Relaxed structures: P21/m MoTe2(001) on F-43m BAs(110)

3 cells of MoTe2(001) on 4 of BAs(110), with [010] along [1-10]; the film is strained by +0.7% and −3.3% in the plane and +2.2% along its normal. The learned potential PET-MAD placed the film on the substrate, for up to three pairs of terminations. DFT then relaxed up to 6 Å on each side of the interface, with the rest of the substrate held and the rest of the film rigid, and the same atoms of each slab alone.

The interface (56 As, 56 B, 12 Mo and 24 Te atoms), relaxed in r2SCAN+rVV10:
148
Lattice="3.3803 0 0 0 19.1218 0 0 0 50.4" pbc="T T F"
As 3.377 1.116 6.949
As 3.377 5.897 6.949
As 3.377 10.677 6.949
As 3.377 15.458 6.949
B 1.687 2.119 7.476
B 1.687 6.899 7.476
B 1.687 11.679 7.476
B 1.687 16.46 7.476
As 1.69 3.611 8.791
B 3.379 4.776 8.775
As 1.69 8.392 8.791
B 3.379 9.556 8.775
As 1.69 13.172 8.791
B 3.379 14.337 8.775
As 1.69 17.952 8.791
B 3.379 19.117 8.775
As 0.003 1.188 10.477
B 1.693 2.383 10.494
As 0.003 5.969 10.477
B 1.693 7.164 10.494
As 0.003 10.749 10.477
B 1.693 11.944 10.494
As 0.003 15.53 10.477
B 1.693 16.725 10.494
B 0 0 12.169
As 1.69 3.585 12.169
B 0 4.78 12.169
As 1.69 8.366 12.169
B 0 9.561 12.169
As 1.69 13.146 12.169
B 0 14.341 12.169
As 1.69 17.927 12.169
As 0 1.195 13.859
B 1.69 2.39 13.859
As 0 5.976 13.859
B 1.69 7.171 13.859
As 0 10.756 13.859
B 1.69 11.951 13.859
As 0 15.537 13.859
B 1.69 16.732 13.859
B 0 0 15.549
As 1.69 3.585 15.549
B 0 4.78 15.549
As 1.69 8.366 15.549
B 0 9.561 15.549
As 1.69 13.146 15.549
B 0 14.341 15.549
As 1.69 17.927 15.549
As 0 1.195 17.239
B 1.69 2.39 17.239
As 0 5.976 17.239
B 1.69 7.171 17.239
As 0 10.756 17.239
B 1.69 11.951 17.239
As 0 15.537 17.239
B 1.69 16.732 17.239
B 0 0 18.93
As 1.69 3.585 18.93
B 0 4.78 18.93
As 1.69 8.366 18.93
B 0 9.561 18.93
As 1.69 13.146 18.93
B 0 14.341 18.93
As 1.69 17.927 18.93
As 0 1.195 20.62
B 1.69 2.39 20.62
As 0 5.976 20.62
B 1.69 7.171 20.62
As 0 10.756 20.62
B 1.69 11.951 20.62
As 0 15.537 20.62
B 1.69 16.732 20.62
B 0 0 22.31
As 1.69 3.585 22.31
B 0 4.78 22.31
As 1.69 8.366 22.31
B 0 9.561 22.31
As 1.69 13.146 22.31
B 0 14.341 22.31
As 1.69 17.927 22.31
As 0 1.195 24
B 1.69 2.39 24
As 0 5.976 24
B 1.69 7.171 24
As 0 10.756 24
B 1.69 11.951 24
As 0 15.537 24
B 1.69 16.732 24
As 1.69 3.581 25.694
B 0 4.771 25.675
As 1.69 8.355 25.695
B 0 9.546 25.673
As 1.69 13.147 25.687
B 0 14.335 25.673
As 1.69 17.921 25.696
B 0 19.112 25.678
As 3.379 1.219 27.379
B 1.689 2.39 27.38
As 0 5.983 27.387
B 1.69 7.156 27.383
As 0 10.786 27.361
B 1.69 11.953 27.364
As 3.38 15.554 27.379
B 1.69 16.726 27.386
B 0 4.48 28.71
B 0.001 9.295 28.676
B 3.379 14.048 28.692
B 3.379 18.845 28.7
As 1.69 3.476 29.237
As 1.691 8.298 29.193
As 1.69 13.037 29.208
As 1.689 17.839 29.216
Te 0.011 1.149 32.278
Te 0.01 7.514 32.37
Te 0.012 13.944 32.378
Te 1.701 4.437 32.898
Te 1.701 10.778 32.905
Te 1.702 17.126 32.941
Mo 1.701 0.496 34.27
Mo 1.701 6.868 34.343
Mo 1.702 13.242 34.337
Mo 0.011 2.814 34.437
Mo 0.011 9.183 34.501
Mo 0.011 15.56 34.531
Te 0.011 5.253 35.882
Te 0.011 11.644 35.892
Te 0.011 18.049 35.87
Te 1.701 2.135 36.412
Te 1.701 8.515 36.484
Te 1.701 14.873 36.502
Te 1.706 4.882 39.552
Te 1.706 11.256 39.552
Te 1.706 17.63 39.552
Te 0.009 1.676 40.152
Te 0.009 8.05 40.152
Te 0.009 14.424 40.152
Mo 0.014 5.569 41.528
Mo 0.014 11.943 41.528
Mo 0.014 18.317 41.528
Mo 1.707 3.271 41.724
Mo 1.707 9.645 41.724
Mo 1.707 16.019 41.724
Te 1.705 0.797 43.12
Te 1.705 7.171 43.12
Te 1.705 13.545 43.12
Te 0.016 3.969 43.693
Te 0.016 10.343 43.693
Te 0.016 16.716 43.693

The strained slab of P21/m MoTe2(001) alone (12 Mo and 24 Te atoms), relaxed in r2SCAN+rVV10:
36
Lattice="3.3803 0 0 0 19.1218 0 0 0 25.6" pbc="T T F"
Te 0.013 1.19 7.151
Te 0.011 7.565 7.15
Te 0.013 13.939 7.151
Te 1.703 4.428 7.714
Te 1.702 10.803 7.715
Te 1.703 17.176 7.715
Mo 1.703 0.519 9.118
Mo 1.702 6.893 9.117
Mo 1.703 13.267 9.118
Mo 0.013 2.845 9.296
Mo 0.011 9.219 9.296
Mo 0.013 15.593 9.296
Te 0.011 5.31 10.69
Te 0.013 11.684 10.691
Te 0.013 18.058 10.691
Te 1.704 2.16 11.268
Te 1.702 8.534 11.268
Te 1.703 14.908 11.269
Te 1.702 4.722 14.273
Te 1.702 11.096 14.273
Te 1.702 17.47 14.273
Te 0.005 1.516 14.872
Te 0.005 7.89 14.872
Te 0.005 14.264 14.872
Mo 0.011 5.409 16.248
Mo 0.011 11.783 16.248
Mo 0.011 18.157 16.248
Mo 1.703 3.111 16.444
Mo 1.703 9.485 16.444
Mo 1.703 15.859 16.444
Te 1.701 0.637 17.841
Te 1.701 7.011 17.841
Te 1.701 13.385 17.841
Te 0.012 3.809 18.413
Te 0.012 10.183 18.413
Te 0.012 16.556 18.413

The interface (56 As, 56 B, 12 Mo and 24 Te atoms), relaxed in r2SCAN+rVV10:
148
Lattice="3.3803 0 0 0 19.1218 0 0 0 50.4" pbc="T T F"
As 3.377 1.116 6.951
As 3.377 5.897 6.951
As 3.377 10.677 6.951
As 3.377 15.458 6.951
B 1.687 2.119 7.478
B 1.687 6.899 7.478
B 1.687 11.679 7.478
B 1.687 16.46 7.478
As 1.69 3.611 8.793
B 3.379 4.776 8.777
As 1.69 8.392 8.793
B 3.379 9.556 8.777
As 1.69 13.172 8.793
B 3.379 14.337 8.777
As 1.69 17.952 8.793
B 3.379 19.117 8.777
As 0.003 1.188 10.479
B 1.693 2.383 10.496
As 0.003 5.969 10.479
B 1.693 7.164 10.496
As 0.003 10.749 10.479
B 1.693 11.944 10.496
As 0.003 15.53 10.479
B 1.693 16.725 10.496
B 0 0 12.171
As 1.69 3.585 12.171
B 0 4.78 12.171
As 1.69 8.366 12.171
B 0 9.561 12.171
As 1.69 13.146 12.171
B 0 14.341 12.171
As 1.69 17.927 12.171
As 0 1.195 13.861
B 1.69 2.39 13.861
As 0 5.976 13.861
B 1.69 7.171 13.861
As 0 10.756 13.861
B 1.69 11.951 13.861
As 0 15.537 13.861
B 1.69 16.732 13.861
B 0 0 15.551
As 1.69 3.585 15.551
B 0 4.78 15.551
As 1.69 8.366 15.551
B 0 9.561 15.551
As 1.69 13.146 15.551
B 0 14.341 15.551
As 1.69 17.927 15.551
As 0 1.195 17.241
B 1.69 2.39 17.241
As 0 5.976 17.241
B 1.69 7.171 17.241
As 0 10.756 17.241
B 1.69 11.951 17.241
As 0 15.537 17.241
B 1.69 16.732 17.241
B 0 0 18.932
As 1.69 3.585 18.932
B 0 4.78 18.932
As 1.69 8.366 18.932
B 0 9.561 18.932
As 1.69 13.146 18.932
B 0 14.341 18.932
As 1.69 17.927 18.932
As 0 1.195 20.622
B 1.69 2.39 20.622
As 0 5.976 20.622
B 1.69 7.171 20.622
As 0 10.756 20.622
B 1.69 11.951 20.622
As 0 15.537 20.622
B 1.69 16.732 20.622
B 0 0 22.312
As 1.69 3.585 22.312
B 0 4.78 22.312
As 1.69 8.366 22.312
B 0 9.561 22.312
As 1.69 13.146 22.312
B 0 14.341 22.312
As 1.69 17.927 22.312
As 0 1.195 24.002
B 1.69 2.39 24.002
As 0 5.976 24.002
B 1.69 7.171 24.002
As 0 10.756 24.002
B 1.69 11.951 24.002
As 0 15.537 24.002
B 1.69 16.732 24.002
As 1.69 3.572 25.699
B 0 4.764 25.675
As 1.69 8.367 25.688
B 0 9.555 25.676
As 1.69 13.139 25.699
B 0 14.331 25.68
As 1.69 17.922 25.696
B 0 19.113 25.678
As 0 1.202 27.391
B 1.69 2.376 27.39
As 0 6.005 27.363
B 1.69 7.172 27.365
As 0 10.775 27.382
B 1.69 11.947 27.389
As 0 15.56 27.38
B 1.69 16.731 27.381
B 0 4.518 28.683
B 0.001 9.267 28.69
B 0 14.066 28.704
B 3.38 18.818 28.711
As 1.69 3.521 29.199
As 1.691 8.258 29.207
As 1.69 13.06 29.22
As 1.69 17.814 29.239
Te 0.001 15.38 32.28
Te 0.001 2.615 32.37
Te 0.001 9.04 32.391
Te 1.691 5.891 32.907
Te 1.691 12.231 32.94
Te 1.691 18.668 32.904
Mo 1.691 1.974 34.347
Mo 1.691 14.723 34.272
Mo 1.691 8.346 34.352
Mo 0 17.043 34.437
Mo 0 4.291 34.496
Mo 0 10.666 34.533
Te 0 0.357 35.889
Te 0 6.743 35.904
Te 0 13.152 35.872
Te 1.691 16.372 36.412
Te 1.69 3.634 36.482
Te 1.691 9.996 36.508
Te 1.688 0.921 39.542
Te 1.688 7.295 39.542
Te 1.688 13.669 39.542
Te 0.003 4.097 40.14
Te 0.003 10.471 40.14
Te 0.003 16.845 40.14
Mo 0 1.618 41.513
Mo 0 7.992 41.513
Mo 0 14.366 41.513
Mo 1.696 5.691 41.708
Mo 1.696 12.065 41.708
Mo 1.696 18.439 41.708
Te 1.697 3.213 43.11
Te 1.697 9.586 43.11
Te 1.697 15.96 43.11
Te 0.008 0.012 43.676
Te 0.008 6.386 43.676
Te 0.008 12.76 43.676

The strained slab of P21/m MoTe2(001) alone (12 Mo and 24 Te atoms), relaxed in r2SCAN+rVV10:
36
Lattice="3.3803 0 0 0 19.1218 0 0 0 25.6" pbc="T T F"
Te 0.003 2.623 7.125
Te 0.002 8.997 7.125
Te 0.002 15.37 7.125
Te 1.692 5.867 7.689
Te 1.692 12.241 7.689
Te 1.692 18.615 7.689
Mo 1.693 1.951 9.1
Mo 1.692 8.325 9.1
Mo 1.692 14.699 9.1
Mo 0.002 4.272 9.265
Mo 0.002 10.646 9.265
Mo 0.002 17.02 9.265
Te 0.002 0.355 10.666
Te 0.002 6.729 10.666
Te 0.002 13.103 10.666
Te 1.693 3.608 11.244
Te 1.692 9.982 11.245
Te 1.692 16.356 11.244
Te 1.692 0.964 14.275
Te 1.692 7.338 14.275
Te 1.692 13.712 14.275
Te 0.007 4.139 14.872
Te 0.007 10.513 14.872
Te 0.007 16.887 14.872
Mo 0.004 1.66 16.245
Mo 0.004 8.034 16.245
Mo 0.004 14.408 16.245
Mo 1.7 5.734 16.441
Mo 1.7 12.108 16.441
Mo 1.7 18.482 16.441
Te 1.7 3.255 17.843
Te 1.7 9.629 17.843
Te 1.7 16.003 17.843
Te 0.012 0.054 18.409
Te 0.012 6.428 18.409
Te 0.012 12.802 18.409
